Relaxed structures: Fm-3m Ag(110) on Fd-3m Gd2Ti2O7(110)

6 cells of Ag(110) on 1 of Gd2Ti2O7(110), with [1-1-1] along [1-10]; the film is strained by +1.3% and +1.3% in the plane and −0.8% along its normal. The learned potential PET-MAD placed the film on the substrate, for up to three pairs of terminations. DFT then relaxed up to 6 Å on each side of the interface, with the rest of the substrate held and the rest of the film rigid, and the same atoms of each slab alone.

The interface (Ag48Gd24O84Ti24), relaxed in r2SCAN+rVV10:
180
Lattice="7.1646 0 0 0 10.1322 0 0 0 48" pbc="T T F"
O 2.019 7.668 7.326
O 5.14 7.67 7.325
Ti 3.579 8.652 7.676
Gd 7.162 9.117 7.651
O 2.165 0.037 7.857
O 5.001 0.038 7.857
O 0.003 0.844 8.989
O -0.001 4.925 9.203
O 3.583 1.971 9.265
O 3.581 5.237 9.271
Gd 1.806 6.44 9.299
Gd 5.359 6.439 9.299
O 7.163 7.857 9.332
Ti 1.88 1.105 9.356
Ti 5.284 1.106 9.354
O 3.582 8.11 9.389
O 1.452 2.629 10.579
O 5.713 2.629 10.577
Gd 3.585 3.728 10.774
Ti 0 3.934 10.756
O 2.018 10.125 10.789
O 5.145 10.126 10.788
Ti 3.584 8.808 11.246
Gd 0.002 8.747 11.277
O 1.447 5.11 11.393
O 5.716 5.109 11.39
O 2.129 7.631 11.434
O 5.037 7.632 11.436
Gd 1.729 1.419 12.849
O 3.581 2.607 12.777
O 7.163 3.006 12.839
O 3.583 9.737 12.84
O 7.163 0.065 12.897
Gd 5.431 1.415 12.852
O 3.585 5.589 12.902
Ti 1.809 6.254 12.865
Ti 5.376 6.258 12.866
O 0 7.163 12.879
O 1.461 5.066 14.298
O 5.704 5.066 14.298
O 2.122 7.599 14.298
O 5.043 7.599 14.298
Ti 0 3.8 14.629
Gd 3.582 3.8 14.629
Gd 0 8.866 14.629
Ti 3.582 8.866 14.629
O 2.122 0 14.96
O 5.043 0 14.96
O 1.461 2.533 14.96
O 5.704 2.533 14.96
O 0 0.468 16.42
Ti 1.791 1.266 16.42
Ti 5.373 1.266 16.42
O 3.582 2.066 16.42
O 0 4.598 16.42
O 3.582 5.066 16.42
Gd 1.791 6.333 16.42
Gd 5.373 6.333 16.42
O 0 7.599 16.42
O 3.582 8.067 16.42
O 2.122 0 17.881
O 5.043 0 17.881
O 1.461 2.533 17.881
O 5.704 2.533 17.881
Ti 0 3.8 18.211
Gd 3.582 3.8 18.211
Gd 0 8.866 18.211
Ti 3.582 8.866 18.211
O 1.461 5.066 18.542
O 5.704 5.066 18.542
O 2.122 7.599 18.542
O 5.043 7.599 18.542
O 0 0 20.002
Gd 1.791 1.266 20.002
Gd 5.373 1.266 20.002
O 3.582 2.533 20.002
O 0 3.001 20.002
O 3.582 5.534 20.002
Ti 1.791 6.333 20.002
Ti 5.373 6.333 20.002
O 0 7.132 20.002
O 3.582 9.665 20.002
O 1.461 5.066 21.463
O 5.704 5.066 21.463
O 2.122 7.599 21.463
O 5.043 7.599 21.463
Ti 0 3.8 21.794
Gd 3.582 3.8 21.794
Gd 0 8.866 21.794
Ti 3.582 8.866 21.794
O 2.122 0 22.124
O 5.043 0 22.124
O 1.461 2.533 22.124
O 5.704 2.533 22.124
O 0.002 0.518 23.545
Ti 1.787 1.198 23.557
Ti 5.384 1.198 23.557
O 3.588 2.061 23.557
O 0.006 4.637 23.594
O 3.572 5.112 23.558
Gd 1.829 6.462 23.58
Gd 5.302 6.483 23.607
O 7.156 7.675 23.649
O 3.569 8.099 23.58
O 2.139 0.046 25.032
O 5.046 0.029 25.036
O 5.718 2.546 25.007
O 1.462 2.56 25.007
Gd 3.603 3.656 25.197
Ti 7.161 3.735 25.224
O 5.589 5.06 25.649
Gd 7.128 8.837 25.619
Ti 3.592 8.995 25.631
O 1.544 5.072 25.675
O 2.087 7.697 25.8
O 5.015 7.669 25.778
Ti 1.664 6.262 27.04
Gd 1.818 1.349 27.123
O 0.01 3.043 27.055
Ti 5.427 6.179 27.083
O 0.027 0.14 27.231
Gd 5.392 1.349 27.2
O 3.618 2.818 27.202
O 7.112 7.068 27.161
O 3.596 9.951 27.211
O 3.538 6.052 27.473
O 5.697 4.981 28.463
O 1.338 5.16 28.562
Ti 0.003 3.578 28.798
Gd 3.4 4.244 28.868
O 1.613 2.6 29.113
O 5.831 2.402 29.214
Ag 0.341 0.363 30.854
Ag 0.465 5.527 30.929
Ag 2.838 7.157 30.919
Ag 5.175 8.805 30.855
Ag 2.789 1.958 31.009
Ag 5.281 3.67 31.137
Ag 2.859 4.602 32.237
Ag 5.203 6.284 32.218
Ag 0.398 8.026 32.224
Ag 2.78 9.623 32.241
Ag 5.179 1.131 32.314
Ag 0.48 2.931 32.345
Ag 0.439 0.392 33.71
Ag 0.414 5.474 33.716
Ag 2.783 7.125 33.738
Ag 5.19 8.77 33.73
Ag 2.843 2.061 33.767
Ag 5.21 3.748 33.837
Ag 5.188 6.292 35.147
Ag 0.415 7.986 35.133
Ag 2.809 9.648 35.149
Ag 5.223 1.193 35.175
Ag 0.45 2.912 35.174
Ag 2.786 4.614 35.151
Ag 0.425 0.376 36.612
Ag 2.813 2.064 36.612
Ag 5.201 3.753 36.612
Ag 0.425 5.442 36.612
Ag 2.813 7.131 36.612
Ag 5.201 8.819 36.612
Ag 5.205 1.223 38.015
Ag 0.429 2.912 38.015
Ag 2.817 4.601 38.015
Ag 5.205 6.29 38.015
Ag 0.429 7.978 38.015
Ag 2.817 9.667 38.015
Ag 0.425 0.376 39.512
Ag 2.813 2.065 39.512
Ag 5.201 3.754 39.512
Ag 0.425 5.442 39.512
Ag 2.813 7.131 39.512
Ag 5.201 8.82 39.512
Ag 5.2 1.221 40.799
Ag 0.423 2.909 40.799
Ag 2.812 4.598 40.799
Ag 5.2 6.287 40.799
Ag 0.423 7.976 40.799
Ag 2.812 9.664 40.799

The strained slab of Fm-3m Ag(110) alone (Ag48), relaxed in r2SCAN+rVV10:
48
Lattice="7.1646 0 0 0 10.1322 0 0 0 23.04" pbc="T T F"
Ag 0.412 0.388 6.613
Ag 2.796 2.08 6.613
Ag 5.185 3.771 6.614
Ag 0.413 5.457 6.616
Ag 2.803 7.142 6.616
Ag 5.191 8.832 6.615
Ag 5.187 1.234 7.897
Ag 0.409 2.922 7.898
Ag 2.8 4.609 7.903
Ag 5.191 6.3 7.903
Ag 0.416 7.989 7.902
Ag 2.802 9.678 7.899
Ag 0.413 0.395 9.404
Ag 2.804 2.08 9.403
Ag 5.195 3.767 9.404
Ag 0.415 5.458 9.405
Ag 2.803 7.146 9.405
Ag 5.19 8.835 9.404
Ag 5.19 1.232 10.798
Ag 0.417 2.924 10.8
Ag 2.805 4.611 10.799
Ag 5.191 6.3 10.799
Ag 0.413 7.992 10.8
Ag 2.802 9.678 10.797
Ag 0.414 0.389 12.239
Ag 2.803 2.078 12.239
Ag 5.191 3.767 12.239
Ag 0.414 5.455 12.239
Ag 2.803 7.144 12.239
Ag 5.191 8.833 12.239
Ag 5.195 1.237 13.643
Ag 0.418 2.925 13.643
Ag 2.806 4.614 13.643
Ag 5.195 6.303 13.643
Ag 0.418 7.992 13.643
Ag 2.806 9.68 13.643
Ag 0.415 0.39 15.139
Ag 2.803 2.079 15.139
Ag 5.191 3.767 15.139
Ag 0.415 5.456 15.139
Ag 2.803 7.145 15.139
Ag 5.191 8.833 15.139
Ag 5.189 1.234 16.427
Ag 0.413 2.923 16.427
Ag 2.801 4.612 16.427
Ag 5.189 6.3 16.427
Ag 0.413 7.989 16.427
Ag 2.801 9.678 16.427
